Relaxed structures from a DFT study of the reaction Ge2H6(g) → GeH3* + GeH3* (dissociative adsorption; the two halves go to facing atoms of two dimer rows) at whichever two nearby dimer atoms give the lowest path (bare Si and bare Si) on clean Ge(001)-2×1, with its top layer of Si

They can include metastable forms and reference structures, such as a clean host or a free molecule. Learned potentials proposed many of the starting structures, and made any amorphous part.

A slab (Ge98H38Si16), relaxed in r2SCAN+rVV10 with the first 64 atoms held:
152
Lattice="16.001 0 0 0 16.001 0 0 0 27.5" pbc="T T F"
H 2 0.829 6
H 6 0.829 6
H 10.001 0.829 6
H 14.001 0.829 6
H 2 3.171 6
H 6 3.171 6
H 10.001 3.171 6
H 14.001 3.171 6
H 2 4.829 6
H 6 4.829 6
H 10.001 4.829 6
H 14.001 4.829 6
H 2 7.171 6
H 6 7.171 6
H 10.001 7.171 6
H 14.001 7.171 6
H 2 8.83 6
H 6 8.83 6
H 10.001 8.83 6
H 14.001 8.83 6
H 2 11.172 6
H 6 11.172 6
H 10.001 11.172 6
H 14.001 11.172 6
H 2 12.83 6
H 6 12.83 6
H 10.001 12.83 6
H 14.001 12.83 6
H 2 15.172 6
H 6 15.172 6
H 10.001 15.172 6
H 14.001 15.172 6
Ge 2 2 7
Ge 6 2 7
Ge 10.001 2 7
Ge 14.001 2 7
Ge 2 6 7
Ge 6 6 7
Ge 10.001 6 7
Ge 14.001 6 7
Ge 2 10.001 7
Ge 6 10.001 7
Ge 10.001 10.001 7
Ge 14.001 10.001 7
Ge 2 14.001 7
Ge 6 14.001 7
Ge 10.001 14.001 7
Ge 14.001 14.001 7
Ge 0 2 8.414
Ge 4 2 8.414
Ge 8.001 2 8.414
Ge 12.001 2 8.414
Ge 0 6 8.414
Ge 4 6 8.414
Ge 8.001 6 8.414
Ge 12.001 6 8.414
Ge 0 10.001 8.414
Ge 4 10.001 8.414
Ge 8.001 10.001 8.414
Ge 12.001 10.001 8.414
Ge 0 14.001 8.414
Ge 4 14.001 8.414
Ge 8.001 14.001 8.414
Ge 12.001 14.001 8.414
Ge 4.03 -0.001 9.827
Ge 12.024 0 9.828
Ge 15.947 0 9.826
Ge 4.053 4.001 9.825
Ge 7.971 4.003 9.822
Ge 12.05 4.002 9.823
Ge 15.97 4.004 9.823
Ge 4.019 8.002 9.831
Ge 7.936 8.002 9.821
Ge 12.022 7.998 9.826
Ge 15.933 8.002 9.82
Ge 4.056 12.001 9.821
Ge 7.971 11.997 9.817
Ge 12.057 12 9.816
Ge 15.971 11.998 9.821
Ge 7.955 15.999 9.83
Ge 1.984 0.001 11.137
Ge 2.013 4.008 11.128
Ge 10.012 3.999 11.129
Ge 1.963 8.005 11.129
Ge 9.972 7.991 11.123
Ge 2.016 11.997 11.122
Ge 10.018 11.988 11.11
Ge 9.989 15.987 11.155
Ge 6.019 4.004 11.35
Ge 14.015 4.006 11.347
Ge 6.019 12 11.343
Ge 14.018 11.996 11.343
Ge 13.987 15.999 11.348
Ge 5.98 8.006 11.355
Ge 13.978 8.004 11.352
Ge 5.995 15.997 11.351
Ge 2.059 2.009 12.503
Ge 10.056 2.004 12.508
Ge 2.006 6.008 12.502
Ge 10.007 5.998 12.502
Ge 2.01 10.004 12.502
Ge 10.021 9.99 12.472
Ge 2.059 13.991 12.497
Ge 10.065 13.967 12.499
Ge 5.974 2.002 12.823
Ge 13.963 2.005 12.817
Ge 6.015 6.005 12.83
Ge 14.007 6.004 12.829
Ge 6.02 10.009 12.832
Ge 13.996 10.003 12.829
Ge 5.978 13.993 12.827
Ge 13.952 13.993 12.818
Ge 0.093 2.027 14.112
Ge 8.104 2.019 14.123
Ge 3.891 5.909 14.134
Ge 11.885 5.916 14.137
Ge 0.13 6.125 14.15
Ge 0.126 9.889 14.144
Ge 8.179 9.911 14.088
Ge 3.894 10.107 14.14
Ge 11.877 10.134 14.137
Ge 0.09 13.986 14.104
Ge 8.132 13.959 14.09
Ge 3.864 2.017 14.169
Ge 11.859 2.025 14.174
Ge 8.134 6.133 14.155
Ge 11.851 13.933 14.175
Ge 3.859 13.989 14.166
Si 1.173 0.006 14.788
Si 1.121 4.059 14.835
Si 9.117 4.062 14.845
Si 2.972 8.008 14.849
Si 10.973 8.027 14.833
Si 1.109 11.955 14.839
Si 9.165 15.991 14.819
Si 9.08 11.947 15.032
Si 11.359 15.984 15.427
Si 3.357 0.003 15.473
Si 3.326 3.988 15.538
Si 11.324 3.995 15.541
Si 3.318 12.026 15.55
Si 0.751 8.009 15.578
Si 8.752 8.04 15.554
Si 11.395 12.009 15.66
H 5.935 14.635 16.412
H 6.217 10.903 16.493
H 8.455 11.946 16.672
Ge 7.029 11.779 17.433
Ge 6.264 14.032 17.767
H 7.398 14.805 18.429
H 7.464 11.008 18.673
H 5.036 13.999 18.66

A slab (Ge98H38Si16), relaxed in r2SCAN+rVV10 with the first 64 atoms held:
152
Lattice="16.001 0 0 0 16.001 0 0 0 27.5" pbc="T T F"
H 2 0.829 6
H 6 0.829 6
H 10.001 0.829 6
H 14.001 0.829 6
H 2 3.171 6
H 6 3.171 6
H 10.001 3.171 6
H 14.001 3.171 6
H 2 4.829 6
H 6 4.829 6
H 10.001 4.829 6
H 14.001 4.829 6
H 2 7.171 6
H 6 7.171 6
H 10.001 7.171 6
H 14.001 7.171 6
H 2 8.83 6
H 6 8.83 6
H 10.001 8.83 6
H 14.001 8.83 6
H 2 11.172 6
H 6 11.172 6
H 10.001 11.172 6
H 14.001 11.172 6
H 2 12.83 6
H 6 12.83 6
H 10.001 12.83 6
H 14.001 12.83 6
H 2 15.172 6
H 6 15.172 6
H 10.001 15.172 6
H 14.001 15.172 6
Ge 2 2 7
Ge 6 2 7
Ge 10.001 2 7
Ge 14.001 2 7
Ge 2 6 7
Ge 6 6 7
Ge 10.001 6 7
Ge 14.001 6 7
Ge 2 10.001 7
Ge 6 10.001 7
Ge 10.001 10.001 7
Ge 14.001 10.001 7
Ge 2 14.001 7
Ge 6 14.001 7
Ge 10.001 14.001 7
Ge 14.001 14.001 7
Ge 0 2 8.414
Ge 4 2 8.414
Ge 8.001 2 8.414
Ge 12.001 2 8.414
Ge 0 6 8.414
Ge 4 6 8.414
Ge 8.001 6 8.414
Ge 12.001 6 8.414
Ge 0 10.001 8.414
Ge 4 10.001 8.414
Ge 8.001 10.001 8.414
Ge 12.001 10.001 8.414
Ge 0 14.001 8.414
Ge 4 14.001 8.414
Ge 8.001 14.001 8.414
Ge 12.001 14.001 8.414
Ge 4.016 -0.001 9.828
Ge 12.018 0.002 9.824
Ge 15.925 -0.001 9.823
Ge 4.077 4 9.821
Ge 7.987 4.001 9.825
Ge 12.074 4 9.822
Ge 15.986 4.001 9.827
Ge 4.013 8.001 9.828
Ge 7.929 8.003 9.825
Ge 12.013 8 9.826
Ge 15.922 8.001 9.822
Ge 4.076 12 9.817
Ge 7.989 12.001 9.823
Ge 12.077 12 9.816
Ge 15.983 12.002 9.824
Ge 7.931 15.999 9.824
Ge 1.959 0 11.124
Ge 9.969 0.003 11.124
Ge 2.043 4.003 11.12
Ge 10.039 4.001 11.124
Ge 1.955 8.001 11.122
Ge 9.963 8.003 11.131
Ge 2.04 12.004 11.112
Ge 10.046 12.001 11.114
Ge 6.033 12.001 11.347
Ge 6.036 4 11.355
Ge 14.034 3.999 11.355
Ge 5.967 8.002 11.355
Ge 13.963 8.002 11.354
Ge 14.033 12.001 11.352
Ge 5.969 15.998 11.356
Ge 13.966 15.998 11.356
Ge 2 2.003 12.495
Ge 10 2.003 12.497
Ge 1.999 6.002 12.499
Ge 10 5.998 12.499
Ge 1.991 10.009 12.487
Ge 10.001 10.006 12.491
Ge 1.999 13.996 12.497
Ge 10.012 14.002 12.48
Ge 6.002 1.999 12.834
Ge 13.997 1.999 12.834
Ge 6.001 6.001 12.833
Ge 13.997 6 12.831
Ge 5.999 10.006 12.83
Ge 13.98 10.003 12.831
Ge 6.005 13.994 12.83
Ge 13.982 13.998 12.833
Ge 0.126 1.894 14.138
Ge 8.128 1.889 14.142
Ge 3.873 2.104 14.137
Ge 11.868 2.097 14.14
Ge 3.875 5.895 14.141
Ge 11.872 5.899 14.139
Ge 0.123 6.102 14.14
Ge 8.126 6.105 14.141
Ge 0.113 9.894 14.13
Ge 8.144 9.924 14.103
Ge 3.862 10.106 14.123
Ge 11.859 10.134 14.15
Ge 3.875 13.891 14.14
Ge 0.116 14.102 14.133
Ge 8.16 14.081 14.085
Ge 11.859 13.868 14.15
Si 2.955 8 14.843
Si 10.969 8.017 14.829
Si 2.958 15.998 14.846
Si 10.959 15.982 14.834
Si 1.038 3.998 14.855
Si 9.037 3.998 14.857
Si 1.017 11.996 14.853
Si 8.982 12.004 15.026
Si 8.75 8.024 15.528
Si 8.737 15.971 15.541
Si 3.263 3.998 15.574
Si 11.259 3.999 15.563
Si 0.735 8.003 15.569
Si 3.247 11.994 15.57
Si 0.737 15.995 15.57
Si 11.317 11.999 15.68
H 6.147 13.03 16.3
H 5.671 9.305 16.587
H 8.353 11.952 16.657
Ge 6.894 12.212 17.341
Ge 6.006 10.038 17.877
H 7.299 13.082 18.527
H 7.057 9.287 18.676
H 4.753 10.271 18.709

A slab (Ge98H38Si16), relaxed in r2SCAN+rVV10 with the first 64 atoms held:
152
Lattice="16.001 0 0 0 16.001 0 0 0 27.5" pbc="T T F"
H 2 0.829 6
H 6 0.829 6
H 10.001 0.829 6
H 14.001 0.829 6
H 2 3.171 6
H 6 3.171 6
H 10.001 3.171 6
H 14.001 3.171 6
H 2 4.829 6
H 6 4.829 6
H 10.001 4.829 6
H 14.001 4.829 6
H 2 7.171 6
H 6 7.171 6
H 10.001 7.171 6
H 14.001 7.171 6
H 2 8.83 6
H 6 8.83 6
H 10.001 8.83 6
H 14.001 8.83 6
H 2 11.172 6
H 6 11.172 6
H 10.001 11.172 6
H 14.001 11.172 6
H 2 12.83 6
H 6 12.83 6
H 10.001 12.83 6
H 14.001 12.83 6
H 2 15.172 6
H 6 15.172 6
H 10.001 15.172 6
H 14.001 15.172 6
Ge 2 2 7
Ge 6 2 7
Ge 10.001 2 7
Ge 14.001 2 7
Ge 2 6 7
Ge 6 6 7
Ge 10.001 6 7
Ge 14.001 6 7
Ge 2 10.001 7
Ge 6 10.001 7
Ge 10.001 10.001 7
Ge 14.001 10.001 7
Ge 2 14.001 7
Ge 6 14.001 7
Ge 10.001 14.001 7
Ge 14.001 14.001 7
Ge 0 2 8.414
Ge 4 2 8.414
Ge 8.001 2 8.414
Ge 12.001 2 8.414
Ge 0 6 8.414
Ge 4 6 8.414
Ge 8.001 6 8.414
Ge 12.001 6 8.414
Ge 0 10.001 8.414
Ge 4 10.001 8.414
Ge 8.001 10.001 8.414
Ge 12.001 10.001 8.414
Ge 0 14.001 8.414
Ge 4 14.001 8.414
Ge 8.001 14.001 8.414
Ge 12.001 14.001 8.414
Ge 4.014 0 9.827
Ge 12.013 -0.001 9.829
Ge 15.923 0 9.821
Ge 4.077 4 9.821
Ge 7.987 4.001 9.825
Ge 12.074 4 9.822
Ge 15.987 4 9.826
Ge 4.014 8 9.826
Ge 7.93 8.002 9.823
Ge 12.017 7.999 9.825
Ge 15.924 8.001 9.821
Ge 4.076 12.001 9.818
Ge 7.989 12.001 9.825
Ge 12.076 12.001 9.818
Ge 15.984 12.002 9.824
Ge 7.929 15.999 9.824
Ge 1.956 0 11.12
Ge 2.043 4.001 11.12
Ge 10.039 3.997 11.124
Ge 1.957 8 11.12
Ge 9.967 7.997 11.125
Ge 2.04 12.004 11.114
Ge 10.045 11.999 11.119
Ge 9.962 15.993 11.132
Ge 6.034 12.002 11.348
Ge 5.967 0 11.354
Ge 6.036 4.001 11.354
Ge 14.034 4 11.354
Ge 5.968 8.003 11.352
Ge 13.967 8.004 11.356
Ge 14.034 12.002 11.352
Ge 13.965 15.999 11.356
Ge 2 2 12.493
Ge 10 1.998 12.497
Ge 2 6 12.496
Ge 10 5.996 12.499
Ge 1.993 10.006 12.484
Ge 10.008 9.997 12.484
Ge 1.996 14 12.493
Ge 10.001 13.991 12.502
Ge 6.003 2 12.833
Ge 13.998 2.001 12.833
Ge 6.001 6.003 12.831
Ge 13.999 6.001 12.829
Ge 6.001 10.004 12.827
Ge 13.985 10.006 12.834
Ge 6 13.999 12.829
Ge 13.986 13.999 12.834
Ge 0.126 1.898 14.137
Ge 8.129 1.894 14.141
Ge 3.874 2.106 14.136
Ge 11.87 2.098 14.139
Ge 3.875 5.9 14.139
Ge 11.874 5.901 14.138
Ge 0.125 6.103 14.137
Ge 8.124 6.105 14.142
Ge 0.121 9.905 14.129
Ge 8.152 9.919 14.089
Ge 3.867 10.114 14.122
Ge 11.862 10.136 14.148
Ge 3.872 13.9 14.13
Ge 0.119 14.105 14.135
Ge 8.138 14.091 14.116
Ge 11.865 13.872 14.153
Si 2.959 0.002 14.848
Si 2.962 8.007 14.844
Si 10.974 8.018 14.828
Si 10.962 15.985 14.835
Si 1.041 4.001 14.853
Si 9.038 4.001 14.857
Si 1.036 12.005 14.854
Si 8.97 12 15.028
Si 8.75 8.022 15.528
Si 0.737 -0.001 15.568
Si 3.265 4.002 15.57
Si 11.26 4.001 15.56
Si 0.741 8.008 15.554
Si 3.268 12.004 15.564
Si 8.742 15.985 15.552
Si 11.303 12.007 15.667
H 5.782 9.471 16.476
H 8.079 12.056 16.524
Ge 6.164 9.792 17.912
H 9.454 10.528 17.929
Ge 8.106 11.225 17.927
H 5.031 10.517 18.623
H 6.554 8.524 18.656
H 8.099 12.395 18.906

A slab (Ge98H40Si16), relaxed in r2SCAN+rVV10 with the first 64 atoms held:
154
Lattice="16.001 0 0 0 16.001 0 0 0 27.5" pbc="T T F"
H 2 0.829 6
H 6 0.829 6
H 10.001 0.829 6
H 14.001 0.829 6
H 2 3.171 6
H 6 3.171 6
H 10.001 3.171 6
H 14.001 3.171 6
H 2 4.829 6
H 6 4.829 6
H 10.001 4.829 6
H 14.001 4.829 6
H 2 7.171 6
H 6 7.171 6
H 10.001 7.171 6
H 14.001 7.171 6
H 2 8.83 6
H 6 8.83 6
H 10.001 8.83 6
H 14.001 8.83 6
H 2 11.172 6
H 6 11.172 6
H 10.001 11.172 6
H 14.001 11.172 6
H 2 12.83 6
H 6 12.83 6
H 10.001 12.83 6
H 14.001 12.83 6
H 2 15.172 6
H 6 15.172 6
H 10.001 15.172 6
H 14.001 15.172 6
Ge 2 2 7
Ge 6 2 7
Ge 10.001 2 7
Ge 14.001 2 7
Ge 2 6 7
Ge 6 6 7
Ge 10.001 6 7
Ge 14.001 6 7
Ge 2 10.001 7
Ge 6 10.001 7
Ge 10.001 10.001 7
Ge 14.001 10.001 7
Ge 2 14.001 7
Ge 6 14.001 7
Ge 10.001 14.001 7
Ge 14.001 14.001 7
Ge 0 2 8.414
Ge 4 2 8.414
Ge 8.001 2 8.414
Ge 12.001 2 8.414
Ge 0 6 8.414
Ge 4 6 8.414
Ge 8.001 6 8.414
Ge 12.001 6 8.414
Ge 0 10.001 8.414
Ge 4 10.001 8.414
Ge 8.001 10.001 8.414
Ge 12.001 10.001 8.414
Ge 0 14.001 8.414
Ge 4 14.001 8.414
Ge 8.001 14.001 8.414
Ge 12.001 14.001 8.414
Ge 4.016 0 9.828
Ge 7.927 0 9.82
Ge 12.015 0 9.827
Ge 15.928 0 9.82
Ge 4.064 4.001 9.826
Ge 7.983 4 9.828
Ge 12.066 3.998 9.821
Ge 15.988 4 9.829
Ge 4.024 8.001 9.818
Ge 7.936 8 9.815
Ge 12.023 8.001 9.818
Ge 15.937 7.999 9.815
Ge 4.062 12 9.826
Ge 7.982 12.001 9.829
Ge 12.056 12 9.827
Ge 15.979 12.004 9.825
Ge 1.96 0.002 11.123
Ge 2.034 4.012 11.144
Ge 10.035 3.998 11.131
Ge 1.973 7.999 11.108
Ge 9.972 8.001 11.109
Ge 2.024 12.002 11.133
Ge 10.024 11.991 11.145
Ge 9.959 15.999 11.122
Ge 14.03 3.995 11.344
Ge 5.98 7.999 11.342
Ge 13.98 8 11.339
Ge 14.024 12.005 11.344
Ge 5.971 0 11.356
Ge 13.97 0 11.355
Ge 6.027 3.999 11.351
Ge 6.027 12.001 11.352
Ge 2.003 1.998 12.501
Ge 10.003 1.993 12.5
Ge 2.045 6.019 12.498
Ge 10.05 6.006 12.472
Ge 2.025 9.993 12.473
Ge 10.027 9.982 12.498
Ge 2 14.008 12.503
Ge 9.998 14.005 12.503
Ge 6.009 2 12.836
Ge 14.007 2 12.833
Ge 5.989 6.001 12.82
Ge 13.989 5.995 12.808
Ge 5.984 9.998 12.82
Ge 13.984 10.006 12.808
Ge 6.008 14.001 12.835
Ge 14.006 14.001 12.832
Ge 0.133 1.887 14.148
Ge 3.881 2.097 14.141
Ge 11.881 2.098 14.14
Ge 11.865 5.949 14.114
Ge 0.128 6.037 14.08
Ge 3.868 5.963 14.144
Ge 8.149 6.039 14.059
Ge 0.126 9.967 14.074
Ge 3.845 10.047 14.101
Ge 8.122 9.95 14.107
Ge 11.862 10.047 14.117
Ge 3.881 13.906 14.139
Ge 11.879 13.907 14.139
Ge 8.134 1.886 14.151
Ge 0.128 14.118 14.15
Ge 8.132 14.117 14.152
Si 1.08 3.977 14.844
Si 9.083 3.977 14.842
Si 1.076 12.028 14.841
Si 2.962 0.001 14.866
Si 10.961 0.003 14.865
Si 9.073 12.022 14.85
Si 0.86 8.002 15.282
Si 3.259 8.019 15.299
Si 8.871 7.981 15.312
Si 11.273 7.999 15.267
Si 3.291 4.022 15.53
Si 11.295 4.025 15.525
Si 3.29 11.974 15.514
Si 11.286 11.977 15.514
Si 0.737 0.002 15.587
Si 8.738 0.001 15.592
H 0.315 8.004 16.67
H 11.743 7.996 16.685
H 6.76 6.946 17.512
Ge 8.112 7.654 17.54
Ge 3.867 8.302 17.584
H 5.152 9.12 17.673
H 9.115 6.731 18.23
H 4.07 6.973 18.304
H 7.99 8.946 18.338
H 2.759 9.083 18.287

A slab (Ge98H38Si16), relaxed in r2SCAN+rVV10 with the first 64 atoms held:
152
Lattice="16.001 0 0 0 16.001 0 0 0 27.5" pbc="T T F"
H 2 0.829 6
H 6 0.829 6
H 10.001 0.829 6
H 14.001 0.829 6
H 2 3.171 6
H 6 3.171 6
H 10.001 3.171 6
H 14.001 3.171 6
H 2 4.829 6
H 6 4.829 6
H 10.001 4.829 6
H 14.001 4.829 6
H 2 7.171 6
H 6 7.171 6
H 10.001 7.171 6
H 14.001 7.171 6
H 2 8.83 6
H 6 8.83 6
H 10.001 8.83 6
H 14.001 8.83 6
H 2 11.172 6
H 6 11.172 6
H 10.001 11.172 6
H 14.001 11.172 6
H 2 12.83 6
H 6 12.83 6
H 10.001 12.83 6
H 14.001 12.83 6
H 2 15.172 6
H 6 15.172 6
H 10.001 15.172 6
H 14.001 15.172 6
Ge 2 2 7
Ge 6 2 7
Ge 10.001 2 7
Ge 14.001 2 7
Ge 2 6 7
Ge 6 6 7
Ge 10.001 6 7
Ge 14.001 6 7
Ge 2 10.001 7
Ge 6 10.001 7
Ge 10.001 10.001 7
Ge 14.001 10.001 7
Ge 2 14.001 7
Ge 6 14.001 7
Ge 10.001 14.001 7
Ge 14.001 14.001 7
Ge 0 2 8.414
Ge 4 2 8.414
Ge 8.001 2 8.414
Ge 12.001 2 8.414
Ge 0 6 8.414
Ge 4 6 8.414
Ge 8.001 6 8.414
Ge 12.001 6 8.414
Ge 0 10.001 8.414
Ge 4 10.001 8.414
Ge 8.001 10.001 8.414
Ge 12.001 10.001 8.414
Ge 0 14.001 8.414
Ge 4 14.001 8.414
Ge 8.001 14.001 8.414
Ge 12.001 14.001 8.414
Ge 4.017 0 9.826
Ge 7.926 0 9.819
Ge 12.015 0 9.826
Ge 15.929 0 9.819
Ge 4.063 4.001 9.825
Ge 7.982 4 9.828
Ge 12.063 3.998 9.822
Ge 15.989 4 9.828
Ge 4.024 8.001 9.821
Ge 7.937 8 9.819
Ge 12.021 8.001 9.819
Ge 15.939 8 9.815
Ge 4.062 12 9.825
Ge 7.982 12.001 9.828
Ge 12.055 12 9.827
Ge 15.982 12.003 9.824
Ge 1.961 0.003 11.118
Ge 2.034 4.008 11.145
Ge 10.032 3.994 11.137
Ge 1.971 8 11.115
Ge 9.975 8 11.118
Ge 2.026 12.006 11.134
Ge 10.024 11.996 11.149
Ge 9.959 15.998 11.118
Ge 6.026 3.997 11.349
Ge 14.03 3.99 11.341
Ge 5.98 7.999 11.346
Ge 13.98 8 11.337
Ge 6.027 12.004 11.349
Ge 14.025 12.011 11.341
Ge 5.97 0 11.355
Ge 13.971 0.001 11.35
Ge 2.003 1.995 12.499
Ge 10 1.988 12.5
Ge 2.053 6.019 12.505
Ge 10.037 6.006 12.484
Ge 2.037 9.994 12.481
Ge 10.017 9.982 12.506
Ge 2 14.013 12.501
Ge 9.996 14.009 12.502
Ge 6.007 1.999 12.835
Ge 14.008 1.996 12.831
Ge 5.988 5.996 12.819
Ge 13.989 5.993 12.801
Ge 5.986 10.003 12.818
Ge 13.987 10.008 12.8
Ge 6.007 14.002 12.834
Ge 14.007 14.005 12.83
Ge 0.133 1.882 14.145
Ge 3.88 2.098 14.139
Ge 11.881 2.09 14.134
Ge 11.877 5.933 14.114
Ge 0.117 6.03 14.084
Ge 8.136 6.03 14.073
Ge 0.117 9.972 14.079
Ge 8.115 9.958 14.115
Ge 3.857 10.053 14.11
Ge 11.876 10.066 14.115
Ge 3.88 13.906 14.139
Ge 11.88 13.914 14.133
Ge 0.129 14.122 14.146
Ge 8.131 1.88 14.15
Ge 3.875 5.958 14.151
Ge 8.129 14.12 14.152
Si 1.077 3.973 14.838
Si 9.078 3.969 14.832
Si 1.075 12.03 14.834
Si 9.07 12.028 14.842
Si 2.962 0.001 14.865
Si 10.958 0.002 14.863
Si 0.87 8 15.243
Si 11.262 8 15.188
Si 3.267 8.019 15.296
Si 8.88 7.983 15.304
Si 3.286 4.018 15.532
Si 11.291 4.012 15.521
Si 3.287 11.979 15.519
Si 11.285 11.99 15.512
Si 0.737 0.001 15.589
Si 8.735 0 15.599
H 6.808 7.004 17.574
Ge 8.157 7.717 17.552
Ge 3.852 8.262 17.593
H 5.123 9.099 17.716
H 9.174 6.833 18.269
H 4.074 6.912 18.269
H 2.725 8.997 18.312
H 8.037 9.046 18.291

A slab (Ge98H38Si16), relaxed in r2SCAN+rVV10 with the first 64 atoms held:
152
Lattice="16.001 0 0 0 16.001 0 0 0 27.5" pbc="T T F"
H 2 0.829 6
H 6 0.829 6
H 10.001 0.829 6
H 14.001 0.829 6
H 2 3.171 6
H 6 3.171 6
H 10.001 3.171 6
H 14.001 3.171 6
H 2 4.829 6
H 6 4.829 6
H 10.001 4.829 6
H 14.001 4.829 6
H 2 7.171 6
H 6 7.171 6
H 10.001 7.171 6
H 14.001 7.171 6
H 2 8.83 6
H 6 8.83 6
H 10.001 8.83 6
H 14.001 8.83 6
H 2 11.172 6
H 6 11.172 6
H 10.001 11.172 6
H 14.001 11.172 6
H 2 12.83 6
H 6 12.83 6
H 10.001 12.83 6
H 14.001 12.83 6
H 2 15.172 6
H 6 15.172 6
H 10.001 15.172 6
H 14.001 15.172 6
Ge 2 2 7
Ge 6 2 7
Ge 10.001 2 7
Ge 14.001 2 7
Ge 2 6 7
Ge 6 6 7
Ge 10.001 6 7
Ge 14.001 6 7
Ge 2 10.001 7
Ge 6 10.001 7
Ge 10.001 10.001 7
Ge 14.001 10.001 7
Ge 2 14.001 7
Ge 6 14.001 7
Ge 10.001 14.001 7
Ge 14.001 14.001 7
Ge 0 2 8.414
Ge 4 2 8.414
Ge 8.001 2 8.414
Ge 12.001 2 8.414
Ge 0 6 8.414
Ge 4 6 8.414
Ge 8.001 6 8.414
Ge 12.001 6 8.414
Ge 0 10.001 8.414
Ge 4 10.001 8.414
Ge 8.001 10.001 8.414
Ge 12.001 10.001 8.414
Ge 0 14.001 8.414
Ge 4 14.001 8.414
Ge 8.001 14.001 8.414
Ge 12.001 14.001 8.414
Ge 4.036 0 9.834
Ge 7.963 0.001 9.834
Ge 12.05 -0.001 9.812
Ge 15.946 -0.001 9.814
Ge 4.057 4.001 9.815
Ge 7.958 4.001 9.82
Ge 12.037 3.999 9.835
Ge 15.97 3.999 9.833
Ge 4.034 8 9.834
Ge 7.952 8 9.828
Ge 12.043 8.001 9.807
Ge 15.949 8.001 9.81
Ge 4.057 12.001 9.814
Ge 7.957 11.999 9.819
Ge 12.038 12.002 9.835
Ge 15.97 12.002 9.833
Ge 1.974 0 11.12
Ge 10.024 -0.001 11.121
Ge 2.028 4.001 11.124
Ge 9.986 4.002 11.14
Ge 1.973 8.001 11.12
Ge 10.012 8.002 11.107
Ge 2.029 12 11.123
Ge 9.987 11.998 11.136
Ge 13.997 -0.001 11.341
Ge 6.005 4.005 11.345
Ge 13.994 8.002 11.326
Ge 6.004 11.996 11.342
Ge 5.999 0 11.368
Ge 14.005 3.994 11.36
Ge 5.992 8.001 11.368
Ge 14.004 12.008 11.361
Ge 1.999 1.999 12.495
Ge 10.002 1.992 12.503
Ge 1.997 6.003 12.498
Ge 9.966 6.014 12.481
Ge 1.997 9.999 12.496
Ge 9.967 9.991 12.481
Ge 1.998 14.001 12.496
Ge 10.003 14.006 12.5
Ge 5.996 2.014 12.834
Ge 13.998 1.985 12.834
Ge 6.005 5.99 12.839
Ge 14.009 6.013 12.81
Ge 6.005 10.011 12.836
Ge 14.009 9.991 12.813
Ge 5.997 13.988 12.829
Ge 13.996 14.013 12.837
Ge 0.125 1.89 14.135
Ge 11.875 1.875 14.148
Ge 3.868 2.108 14.142
Ge 8.122 2.096 14.142
Ge 3.872 5.896 14.14
Ge 8.147 5.96 14.115
Ge 11.867 6.05 14.077
Ge 0.121 6.111 14.138
Ge 0.125 9.892 14.14
Ge 8.146 10.048 14.113
Ge 11.865 9.956 14.08
Ge 3.873 10.105 14.135
Ge 3.872 13.893 14.137
Ge 8.123 13.897 14.135
Ge 0.125 14.111 14.138
Ge 11.869 14.117 14.149
Si 1.024 4.001 14.848
Si 10.945 3.975 14.835
Si 10.929 12.024 14.846
Si 2.964 -0.001 14.853
Si 2.961 8 14.853
Si 1.029 12.002 14.851
Si 9.033 15.997 14.863
Si 8.731 8.003 15.289
Si 11.136 8.002 15.314
Si 8.735 4.027 15.504
Si 8.718 11.974 15.521
Si 0.741 0 15.574
Si 3.245 4.004 15.57
Si 0.735 8 15.579
Si 3.252 11.998 15.567
Si 11.256 15.998 15.59
H 13.603 7.999 17.371
H 6.363 8.056 17.448
Ge 7.889 8.007 17.51
Ge 12.08 8.012 17.491
H 11.652 9.267 18.245
H 8.308 6.743 18.254
H 11.633 6.78 18.274
H 8.386 9.228 18.277
